Relaxed structures from a DFT study of the asymmetric 113° grain boundary (-1 0 2)/(0 2 -1) in MnP-type NiSi

They can include metastable forms and reference structures, such as a clean host or a free molecule. Learned potentials proposed many of the starting structures, and made any amorphous part.

A form of the boundary (158 Ni and 158 Si atoms), relaxed in r2SCAN:
316
Lattice="10.128 0 0.0017 0 11.6349 0.0133 -1.7502 -2.7216 32.2448" pbc="T T T"
Ni 0.842 3.037 0.348
Ni 4.196 3.045 0.331
Ni 7.627 3.037 0.332
Si 0.834 5.24 0.834
Ni 4.211 0.463 0.937
Ni 7.614 0.477 0.938
Si 4.206 5.248 0.86
Si 7.62 5.236 0.879
Ni 0.837 0.477 0.966
Si 7.618 8.347 1.229
Si 0.822 8.375 1.237
Si 4.217 8.357 1.192
Si 2.514 10.419 1.197
Si 5.93 10.413 1.181
Si 9.285 10.414 1.164
Si 5.906 1.911 1.546
Ni 2.507 6.691 1.472
Ni 5.919 6.673 1.49
Ni 9.299 6.668 1.522
Si 2.533 1.908 1.617
Si 9.289 1.916 1.632
Ni 2.503 4.116 2.133
Ni 5.91 4.121 2.122
Ni 9.308 4.115 2.19
Ni 0.815 10.2 2.74
Ni 4.226 10.173 2.7
Ni 7.624 10.172 2.718
Si 4.194 0.726 3.284
Si 7.632 0.729 3.29
Si 0.853 0.783 3.31
Ni 4.206 7.625 3.321
Ni 0.813 7.627 3.375
Ni 7.642 7.598 3.368
Si 5.88 5.944 3.637
Si 2.506 5.955 3.601
Si 4.201 3.908 3.669
Si 7.584 3.885 3.734
Si 9.324 5.922 3.706
Ni 5.908 2.217 3.846
Si 0.872 3.848 3.777
Si 5.937 9.021 3.935
Si 2.515 9.091 3.935
Ni 2.559 2.173 3.981
Ni 9.262 2.2 3.992
Si 9.283 9.095 4.066
Ni 5.887 11.233 4.439
Ni 2.483 -0.337 4.576
Ni 9.415 -0.335 4.644
Ni 7.546 5.694 5.199
Ni 4.149 5.766 5.18
Ni 0.964 5.704 5.28
Si 7.619 7.867 5.719
Si 0.851 7.977 5.716
Si 4.245 7.987 5.658
Ni 4.253 3.155 5.761
Si 5.861 1.403 5.869
Ni 0.903 3.15 5.912
Ni 7.435 3.185 5.921
Si 7.597 11.095 5.94
Si 2.653 1.444 6.204
Si 9.201 1.554 6.187
Ni 2.551 9.403 6.18
Ni 6.034 9.386 6.24
Si 4.285 10.921 6.221
Si 9.294 4.611 6.303
Si 0.859 10.961 6.379
Ni 9.202 9.384 6.488
Si 5.646 4.749 6.583
Si 2.643 4.553 6.68
Ni 9.376 6.86 6.924
Ni 2.577 6.902 6.966
Ni 5.837 6.962 6.989
Ni 4.572 1.135 7.595
Ni 0.814 1.277 7.631
Ni 7.177 1.07 7.667
Ni 7.555 5.207 7.727
Ni 2.629 -0.445 7.971
Ni 8.951 3.039 8.109
Si 0.776 5.633 8.066
Si 7.737 10.429 8.21
Si 6.461 3.152 8.282
Ni 4.173 3.697 8.261
Si 2.95 8.862 8.312
Si 5.493 8.865 8.378
Ni 1.554 3.562 8.606
Si -0.179 8.627 8.61
Si 8.985 0.92 8.953
Si 2.934 1.766 8.975
Ni 4.209 6.816 9.099
Si 6.832 6.921 9.093
Ni 1.64 7.275 9.323
Si 5.773 0.212 9.419
Ni 9.181 6.606 9.443
Si 0.972 0.052 9.554
Si 2.756 5.136 9.677
Si 8.004 4.54 9.786
Ni 4.148 10.232 9.916
Ni 9.211 10.372 10.038
Ni 1.59 9.638 10.121
Ni 6.686 9.728 10.13
Si -0.075 3.178 10.212
Si 5.054 3.258 10.33
Si 3.307 8.16 10.711
Si 8.338 8.274 10.673
Ni 6.765 1.821 10.836
Ni 1.671 1.8 10.894
Ni 4.21 1.169 10.962
Si 5.785 6.394 11.121
Ni 9.332 1.123 11.153
Si 0.715 6.397 11.159
Si 2.613 -0.371 11.425
Si 7.594 -0.269 11.457
Ni 4.145 4.937 11.603
Ni 9.219 4.939 11.623
Ni 1.617 4.3 11.652
Ni 6.681 4.283 11.72
Si 5.103 9.562 11.904
Si 0.052 9.566 11.97
Si 3.285 2.851 12.22
Si 8.355 2.845 12.251
Ni 1.693 8.072 12.405
Ni 6.755 8.104 12.398
Ni 4.242 7.421 12.62
Ni 9.284 7.452 12.623
Si 0.778 1.013 12.836
Si 5.793 1.069 12.753
Si 2.55 5.939 13.006
Si 7.611 5.973 13.003
Ni 4.149 -0.407 13.216
Ni 9.205 -0.414 13.249
Ni 1.633 -1.069 13.419
Ni 6.657 -1.035 13.415
Si 0.064 4.208 13.548
Si 5.102 4.206 13.559
Si 3.302 9.116 13.843
Si 8.331 9.139 13.849
Ni 1.709 2.739 14.002
Ni 6.761 2.751 13.998
Ni 4.233 2.103 14.204
Ni 9.297 2.097 14.219
Si 0.756 7.337 14.375
Si 5.822 7.352 14.371
Si 2.58 0.632 14.661
Si 7.62 0.646 14.661
Ni 4.148 5.886 14.816
Ni 9.209 5.887 14.821
Ni 1.618 5.236 15.003
Ni 6.681 5.249 14.998
Si 0.035 -1.142 15.197
Si 5.093 -1.13 15.189
Si 3.284 3.784 15.46
Si 8.346 3.791 15.453
Ni 1.705 9.027 15.618
Ni 6.758 9.042 15.624
Ni -0.836 8.385 15.807
Ni 4.232 8.387 15.812
Si 0.762 2.022 15.986
Si 5.816 2.035 15.982
Si 2.567 6.915 16.266
Si 7.621 6.928 16.262
Ni 4.151 0.563 16.436
Ni 9.219 0.565 16.441
Ni 1.625 -0.092 16.624
Ni 6.678 -0.077 16.63
Si 0.037 5.159 16.795
Si 5.099 5.166 16.788
Si 3.29 10.08 17.059
Si 8.348 10.092 17.051
Ni 6.765 3.714 17.245
Ni 1.702 3.701 17.251
Ni -0.826 3.063 17.427
Ni 4.235 3.064 17.432
Si 0.763 8.304 17.587
Si 5.803 8.318 17.587
Si 2.561 1.599 17.877
Si 7.627 1.613 17.874
Ni 4.15 6.847 18.044
Ni -0.914 6.853 18.029
Ni 6.674 6.212 18.246
Ni 1.622 6.199 18.251
Si 0.052 -0.188 18.399
Si 5.082 -0.166 18.405
Si 3.281 4.745 18.689
Si 8.319 4.742 18.7
Ni 1.726 9.985 18.833
Ni 6.75 10.019 18.829
Ni -0.822 9.364 18.999
Ni 4.235 9.357 19.032
Si 0.772 2.977 19.245
Si 5.834 3.011 19.242
Si 7.605 7.938 19.412
Si 2.59 7.881 19.495
Ni -0.901 1.498 19.625
Ni 4.141 1.529 19.628
Ni 1.628 0.846 19.85
Ni 6.69 0.878 19.843
Si 0.028 6.105 19.997
Si 5.098 6.099 20.028
Si 3.28 -0.612 20.344
Si 8.331 -0.616 20.279
Ni 1.702 4.667 20.528
Ni -0.836 4.011 20.625
Ni 4.238 4.013 20.645
Ni 6.766 4.65 20.596
Si 0.79 9.219 20.791
Si 5.77 9.322 20.823
Si 2.598 2.557 21.127
Si 7.668 2.554 21.089
Ni -0.948 7.827 21.095
Ni 4.173 7.781 21.286
Ni 1.619 7.13 21.412
Ni 6.712 7.151 21.354
Si 5.076 0.79 21.537
Si 0.045 0.676 21.575
Si 3.329 5.693 21.918
Si 8.458 5.772 22.036
Ni 1.697 -0.778 22.118
Ni 6.793 -0.688 22.127
Ni -0.828 -1.422 22.211
Ni 4.235 -1.282 22.332
Si 0.38 4.41 22.462
Si 5.627 3.815 22.571
Si 7.411 8.898 22.694
Ni -0.798 2.344 22.805
Si 2.61 8.738 22.829
Ni 6.743 1.675 22.925
Ni 4.174 2.134 23.149
Si 1.552 2.029 23.155
Si 5.449 7.185 23.273
Si -0.602 8.031 23.296
Si 8.562 0.323 23.638
Ni 6.829 5.389 23.643
Si 2.89 0.086 23.87
Si 5.433 0.088 23.936
Si 0.646 -1.479 24.038
Ni 4.21 5.254 23.987
Si 1.922 5.798 23.966
Ni -0.568 5.912 24.139
Si 7.607 3.317 24.182
Ni 5.754 9.395 24.278
Ni 0.828 3.743 24.521
Ni 7.569 7.673 24.618
Ni 1.206 7.88 24.581
Ni 3.811 7.816 24.653
Ni 2.546 1.988 25.259
Ni 5.806 2.049 25.282
Ni -0.992 2.09 25.324
Si 5.74 4.397 25.568
Si 2.737 4.201 25.665
Ni -0.819 -0.434 25.76
Si 7.524 -2.011 25.87
Si -0.911 4.339 25.945
Si 4.098 -1.97 26.027
Ni 2.349 -0.436 26.009
Si 5.73 7.507 26.044
Ni 5.832 -0.453 26.068
Si -0.818 7.396 26.062
Si 0.786 -2.144 26.308
Ni 0.948 5.766 26.327
Ni 7.48 5.8 26.336
Si 2.522 7.548 26.379
Si 7.532 0.973 26.532
Si 0.764 1.083 26.529
Ni 4.13 5.795 26.487
Si 4.138 0.963 26.59
Ni 7.419 3.247 26.969
Ni 0.837 3.256 27.049
Ni 4.234 3.184 27.068
Ni -1.032 9.285 27.605
Ni 5.9 9.288 27.672
Ni 2.496 -2.282 27.81
Si -0.899 -0.145 28.182
Si 2.446 -0.071 28.313
Si 5.868 -0.141 28.313
Ni -0.879 6.75 28.256
Ni 5.824 6.777 28.267
Ni 2.475 6.733 28.402
Si -0.941 3.028 28.542
Si 0.799 5.065 28.515
Si 7.511 5.102 28.471
Si 2.503 3.006 28.611
Si 5.877 2.995 28.648
Si 4.182 5.042 28.579
Ni 4.177 1.325 28.927
Ni 7.57 1.324 28.873
Ni 0.741 1.353 28.881
Si 7.53 8.167 28.938
Si 0.751 8.221 28.958
Si 4.189 8.224 28.964
Ni 7.568 -1.25 29.509
Ni 0.76 -1.222 29.531
Ni 4.157 -1.223 29.549
Ni -0.925 4.835 30.058
Ni 2.473 4.829 30.126
Ni 5.881 4.834 30.115
Si -0.905 7.034 30.616
Si 5.85 7.042 30.631
Ni -0.916 2.282 30.726
Si 2.477 7.04 30.702
Ni 2.465 2.277 30.758
Ni 5.876 2.259 30.776
Si 0.765 0.604 31.019
Si 7.561 0.575 31.011
Si -0.902 -1.464 31.084
Si 2.453 -1.462 31.067
Si 5.869 -1.469 31.051
Si 4.166 0.593 31.056
Ni 0.77 8.474 31.31
Ni 4.172 8.487 31.312
Ni 7.546 8.474 31.282
Si 0.763 3.715 31.369
Si 4.177 3.702 31.388
Si 7.549 3.71 31.414
Ni 0.757 5.913 31.916
Ni 4.187 5.905 31.917
Ni 7.541 5.913 31.9

A form of the boundary (158 Ni and 158 Si atoms), relaxed in r2SCAN:
316
Lattice="10.128 0 -0.0028 0 11.6349 0.0091 -1.516 -2.5096 32.3035" pbc="T T T"
Ni 0.837 3.04 0.346
Ni 4.199 3.046 0.324
Ni 7.623 3.035 0.317
Si 0.838 5.244 0.844
Ni 4.212 0.462 0.933
Ni 7.609 0.47 0.927
Si 7.613 5.233 0.858
Si 4.203 5.251 0.864
Ni 0.841 0.481 0.971
Si 4.219 8.357 1.206
Si 7.619 8.356 1.23
Si 2.512 10.42 1.21
Si 5.928 10.414 1.188
Si 9.29 10.417 1.164
Si 0.822 8.373 1.251
Si 5.906 1.907 1.548
Ni 2.51 6.69 1.494
Ni 5.92 6.677 1.481
Ni 9.29 6.676 1.503
Si 2.538 1.911 1.611
Si 9.283 1.909 1.621
Ni 2.51 4.12 2.141
Ni 5.899 4.12 2.104
Ni 9.301 4.113 2.159
Ni 4.23 10.165 2.711
Ni 7.63 10.171 2.726
Ni 0.809 10.195 2.754
Si 4.211 0.723 3.275
Si 7.62 0.729 3.281
Si 0.849 0.784 3.329
Ni 4.213 7.623 3.339
Ni 0.803 7.618 3.392
Ni 7.638 7.61 3.367
Si 2.508 5.955 3.638
Si 5.902 5.953 3.621
Si 0.856 3.849 3.74
Si 4.217 3.913 3.674
Si 7.572 3.895 3.676
Si 9.285 5.921 3.66
Ni 5.906 2.202 3.856
Ni 2.582 2.184 3.962
Ni 9.241 2.196 3.982
Si 5.943 9.027 3.957
Si 2.51 9.071 3.951
Si 9.274 9.085 4.094
Ni 5.898 11.239 4.464
Ni 9.371 -0.338 4.631
Ni 2.511 11.28 4.553
Ni 0.847 5.718 5.248
Ni 7.555 5.698 5.198
Ni 4.206 5.754 5.187
Si 4.262 7.987 5.678
Ni 4.295 3.175 5.805
Ni 7.423 3.162 5.817
Si 0.796 7.948 5.767
Si 7.609 7.873 5.762
Si 5.883 1.392 5.911
Ni 0.876 3.184 5.856
Si 7.594 11.073 6.007
Si 2.649 1.413 6.127
Si 9.239 1.499 6.168
Ni 2.517 9.398 6.193
Ni 6.003 9.385 6.254
Si 4.267 10.912 6.251
Si 0.881 11.022 6.341
Si 9.211 4.56 6.375
Si 2.571 4.612 6.454
Ni 9.263 9.405 6.505
Si 5.821 4.747 6.579
Ni 2.603 6.931 6.928
Ni 9.236 6.798 6.99
Ni 5.832 6.943 7.005
Ni 4.522 1.156 7.588
Ni 0.896 1.341 7.576
Ni 7.294 1.199 7.679
Ni 2.606 -0.44 8.004
Si 0.936 5.762 8.019
Si 4.117 3.427 8.119
Si 7.395 3.467 8.109
Si 3.05 8.935 8.329
Si 7.895 10.571 8.283
Si 5.549 8.888 8.426
Ni 1.822 3.668 8.564
Ni 9.463 4.254 8.642
Si -0.101 8.709 8.636
Si 9.16 1.847 8.832
Ni 5.711 4.896 8.917
Si 2.86 1.6 9.05
Ni 4.274 6.937 9.226
Ni 6.917 7.285 9.297
Si 5.897 0.324 9.397
Ni 1.763 7.382 9.354
Ni 9.479 6.683 9.507
Si 0.82 0.195 9.555
Si 2.76 5.318 9.813
Si 7.808 5.258 9.801
Ni 4.234 10.408 9.918
Ni 1.651 9.776 10.127
Ni 6.784 9.81 10.129
Ni 9.287 10.39 10.109
Si 5.225 3.28 10.432
Si 0.236 3.341 10.468
Si 8.445 8.313 10.667
Si 3.367 8.357 10.764
Ni 6.884 1.852 10.9
Ni 4.33 1.248 10.99
Ni 9.435 1.237 11.045
Ni 1.837 1.895 11.026
Si 5.836 6.579 11.073
Si 0.87 6.517 11.25
Si 2.68 -0.267 11.432
Si 7.719 -0.206 11.464
Ni 9.322 5.033 11.605
Ni 4.283 5.054 11.593
Ni 6.792 4.419 11.729
Ni 1.784 4.425 11.829
Si 5.214 9.704 11.905
Si 0.14 9.64 12.009
Si 8.451 2.942 12.236
Si 3.457 2.954 12.263
Ni 6.854 8.197 12.403
Ni 1.804 8.207 12.485
Ni 4.36 7.559 12.65
Ni 9.388 7.532 12.652
Si 5.918 1.144 12.806
Si 0.844 1.103 12.867
Si 7.711 6.072 13.032
Si 2.706 6.094 13.077
Ni 4.253 -0.3 13.241
Ni 9.297 -0.317 13.256
Ni 6.769 -0.95 13.448
Ni 1.73 -0.965 13.453
Si 0.137 4.305 13.581
Si 5.242 4.327 13.573
Si 3.417 9.244 13.88
Si 8.433 9.22 13.877
Ni 1.818 2.843 14.013
Ni 6.879 2.841 14.041
Ni 4.357 2.209 14.24
Ni 9.395 2.202 14.237
Si 0.849 7.436 14.421
Si 5.941 7.461 14.397
Si 2.689 0.741 14.683
Si 7.731 0.74 14.686
Ni 4.271 5.995 14.858
Ni 9.308 5.983 14.851
Ni 1.727 5.336 15.028
Ni 6.792 5.352 15.034
Si 0.138 -1.041 15.217
Si 5.207 -1.028 15.221
Si 3.396 3.889 15.475
Si 8.452 3.888 15.487
Ni 1.808 9.131 15.648
Ni 6.871 9.141 15.66
Ni -0.731 8.486 15.843
Ni 4.343 8.489 15.838
Si 0.875 2.122 16
Si 5.931 2.127 16.018
Si 2.672 7.024 16.287
Si 7.728 7.029 16.305
Ni 4.26 0.662 16.467
Ni 9.334 0.664 16.462
Ni 1.732 0.01 16.645
Ni 6.795 0.019 16.657
Si 0.151 5.263 16.818
Si 5.207 5.261 16.83
Si 3.396 10.179 17.084
Si 8.465 10.192 17.088
Ni 1.811 3.799 17.271
Ni 6.876 3.814 17.277
Ni 4.332 3.156 17.447
Ni -0.705 3.168 17.454
Si 0.872 8.411 17.619
Si 5.914 8.41 17.622
Si 2.662 1.69 17.908
Si 7.754 1.714 17.884
Ni -0.792 6.948 18.068
Ni 4.246 6.942 18.065
Ni 1.724 6.309 18.264
Ni 6.785 6.308 18.292
Si 0.17 -0.07 18.428
Si 5.186 -0.094 18.425
Si 3.361 4.824 18.732
Si 8.466 4.846 18.724
Ni 1.834 10.101 18.857
Ni 6.873 10.115 18.852
Ni -0.694 9.468 19.049
Ni 4.35 9.451 19.064
Si 5.897 3.057 19.228
Si 0.892 3.079 19.273
Si 7.759 8.048 19.438
Si 2.685 8.007 19.499
Ni -0.785 1.619 19.653
Ni 4.243 1.591 19.655
Ni 6.799 0.944 19.82
Ni 1.749 0.954 19.902
Si 5.146 6.197 20.042
Si 0.152 6.209 20.069
Si 8.463 -0.489 20.296
Si 3.389 -0.553 20.4
Ni 6.819 4.725 20.476
Ni 1.811 4.732 20.576
Ni -0.719 4.118 20.7
Ni 4.32 4.097 20.712
Si 0.884 9.357 20.841
Si 5.923 9.417 20.873
Si 7.733 2.634 21.055
Si 2.767 2.572 21.232
Ni 6.766 7.256 21.279
Ni -0.832 7.914 21.26
Ni 4.273 7.903 21.315
Ni 1.719 7.299 21.405
Si 5.236 0.793 21.541
Si 0.158 0.838 21.638
Si 8.367 5.81 21.837
Si 3.378 5.871 21.873
Ni -0.684 -1.24 22.196
Ni 1.819 -0.659 22.176
Ni 6.951 -0.625 22.178
Ni 4.369 -1.257 22.387
Si 5.843 3.833 22.492
Si 0.795 3.893 22.504
Si 7.783 8.955 22.75
Ni -0.876 2.468 22.798
Si 2.706 8.826 22.908
Ni 6.84 1.769 22.951
Ni 1.686 1.865 23.008
Ni 4.329 2.213 23.079
Si 5.743 7.551 23.255
Ni 2.892 4.255 23.388
Si -0.557 7.304 23.473
Si 8.704 0.441 23.669
Ni -0.86 4.897 23.663
Ni 6.781 5.483 23.741
Si 3.054 0.263 23.879
Si 0.708 -1.42 24.022
Si 5.553 0.216 23.976
Si 1.208 5.684 24.196
Si 4.486 5.724 24.186
Si 7.667 3.389 24.286
Ni 5.997 9.591 24.301
Ni 1.309 7.952 24.626
Ni 7.707 7.809 24.729
Ni 4.081 7.995 24.717
Ni 2.771 2.208 25.3
Ni -0.633 2.353 25.315
Ni 6 2.219 25.377
Si 2.782 4.403 25.726
Ni -0.66 -0.254 25.8
Si 6.032 4.538 25.851
Si -0.608 4.59 25.93
Si 7.722 -1.871 25.964
Si 4.336 -1.761 26.054
Ni 2.6 -0.234 26.051
Ni 6.086 -0.247 26.112
Si -0.636 7.651 26.137
Si 5.954 7.738 26.178
Si 1.009 -1.922 26.298
Ni 7.727 5.966 26.449
Si 2.72 7.759 26.394
Si 7.807 1.203 26.538
Si 0.994 1.278 26.543
Ni 1.18 5.989 26.488
Ni 4.308 5.976 26.5
Si 4.341 1.164 26.627
Ni 4.397 3.397 27.118
Ni 7.756 3.433 27.057
Ni 1.048 3.453 27.107
Ni -0.768 -2.146 27.665
Ni 2.705 -2.088 27.841
Ni 6.092 -2.13 27.752
Si -0.671 0.065 28.211
Si 2.66 0.124 28.348
Ni -0.638 6.955 28.323
Ni 6.021 6.967 28.343
Si 6.093 0.08 28.354
Ni 2.697 6.949 28.449
Si -0.682 3.23 28.645
Si 4.386 5.238 28.631
Si 1.031 5.255 28.629
Si 7.747 5.302 28.565
Si 2.701 3.198 28.684
Si 6.095 3.196 28.667
Ni 0.965 1.541 28.938
Ni 7.8 1.533 28.913
Ni 4.39 1.528 28.966
Si 0.983 8.422 29.024
Si 4.392 8.428 29.03
Si 7.754 8.367 28.976
Ni 0.973 -1.021 29.579
Ni 4.372 -1.015 29.594
Ni 7.794 -1.044 29.551
Ni -0.698 5.038 30.146
Ni 2.704 5.031 30.201
Ni 6.093 5.03 30.164
Si -0.68 7.242 30.684
Si 6.065 7.24 30.694
Ni -0.687 2.475 30.802
Ni 2.683 2.474 30.824
Ni 6.093 2.461 30.811
Si 2.697 7.244 30.757
Si -0.687 -1.266 31.141
Si 2.675 -1.263 31.117
Si 6.091 -1.27 31.095
Si 0.984 0.795 31.075
Si 4.384 0.793 31.099
Si 7.781 0.777 31.054
Ni 7.762 8.67 31.334
Si 0.99 3.918 31.447
Si 4.4 3.9 31.441
Ni 0.994 8.681 31.378
Ni 4.391 8.688 31.372
Si 7.765 3.907 31.461
Ni 0.98 6.116 31.988
Ni 4.404 6.105 31.981
Ni 7.766 6.111 31.959
